Relaxed crystal structures

YFe12 (I4/mmm), relaxed in r2SCAN:
{"group": "I4/mmm", "cell": {"a": 8.469, "c": 4.781}, "sites": [["Y", "2a", 0, 0, 0], ["Fe", "8f", 0.25, 0.25, 0.25], ["Fe", "8i", 0.3584, 0, 0], ["Fe", "8j", 0.273, 0.5, 0]]}

YV4Fe8 (I4/mmm), relaxed in r2SCAN:
{"group": "I4/mmm", "cell": {"a": 8.617, "c": 4.747}, "sites": [["Y", "2a", 0, 0, 0], ["Fe", "8f", 0.25, 0.25, 0.25], ["V", "8i", 0.3582, 0, 0], ["Fe", "8j", 0.2727, 0.5, 0]]}

YV4Fe8 (I4/mmm), relaxed in PBE:
{"group": "I4/mmm", "cell": {"a": 8.461, "c": 4.717}, "sites": [["Y", "2a", 0, 0, 0], ["Fe", "8f", 0.25, 0.25, 0.25], ["V", "8i", 0.3573, 0, 0], ["Fe", "8j", 0.2726, 0.5, 0]]}

YFe4Ni8 (I4/mmm), relaxed in r2SCAN:
{"group": "I4/mmm", "cell": {"a": 8.238, "c": 4.679}, "sites": [["Y", "2a", 0, 0, 0], ["Ni", "8f", 0.25, 0.25, 0.25], ["Fe", "8i", 0.3587, 0, 0], ["Ni", "8j", 0.2793, 0.5, 0]]}

YFe8Ni4 (I4/mmm), relaxed in r2SCAN:
{"group": "I4/mmm", "cell": {"a": 8.328, "c": 4.803}, "sites": [["Y", "2a", 0, 0, 0], ["Ni", "8f", 0.25, 0.25, 0.25], ["Fe", "8i", 0.3589, 0, 0], ["Fe", "8j", 0.2708, 0.5, 0]]}

YMn4Fe8 (Fmm2), relaxed in r2SCAN:
{"group": "Fmm2", "cell": {"a": 4.869, "b": 12.126, "c": 12.187}, "sites": [["Y", "4a", 0, 0, 0], ["Mn", "8c", 0, 0.1761, 0.1883], ["Mn", "8c", 0, 0.1833, 0.8295], ["Fe", "8b", 0.25, 0.25, 0.0089], ["Fe", "8c", 0, 0.1032, 0.6157], ["Fe", "8c", 0, 0.1085, 0.4048], ["Fe", "8d", 0.246, 0, 0.7608]]}

CaFe4Ni8 (I4/mmm), relaxed in r2SCAN:
{"group": "I4/mmm", "cell": {"a": 8.24, "c": 4.686}, "sites": [["Ca", "2a", 0, 0, 0], ["Ni", "8f", 0.25, 0.25, 0.25], ["Fe", "8i", 0.3583, 0, 0], ["Ni", "8j", 0.2784, 0.5, 0]]}

ThFe12 (I4/mmm), relaxed in r2SCAN:
{"group": "I4/mmm", "cell": {"a": 8.577, "c": 4.761}, "sites": [["Th", "2a", 0, 0, 0], ["Fe", "8f", 0.25, 0.25, 0.25], ["Fe", "8i", 0.3595, 0, 0], ["Fe", "8j", 0.2669, 0.5, 0]]}

LaFe12 (I4/mmm), relaxed in r2SCAN:
{"group": "I4/mmm", "cell": {"a": 8.645, "c": 4.757}, "sites": [["La", "2a", 0, 0, 0], ["Fe", "8f", 0.25, 0.25, 0.25], ["Fe", "8i", 0.3598, 0, 0], ["Fe", "8j", 0.262, 0.5, 0]]}

ScFe12 (I4/mmm), relaxed in r2SCAN:
{"group": "I4/mmm", "cell": {"a": 8.358, "c": 4.754}, "sites": [["Sc", "2a", 0, 0, 0], ["Fe", "8f", 0.25, 0.25, 0.25], ["Fe", "8i", 0.3572, 0, 0], ["Fe", "8j", 0.2846, 0.5, 0]]}

ZrFe4Co8 (I4/mmm), relaxed in r2SCAN:
{"group": "I4/mmm", "cell": {"a": 8.178, "c": 4.689}, "sites": [["Zr", "2a", 0, 0, 0], ["Co", "8f", 0.25, 0.25, 0.25], ["Fe", "8i", 0.3539, 0, 0], ["Co", "8j", 0.279, 0.5, 0]]}
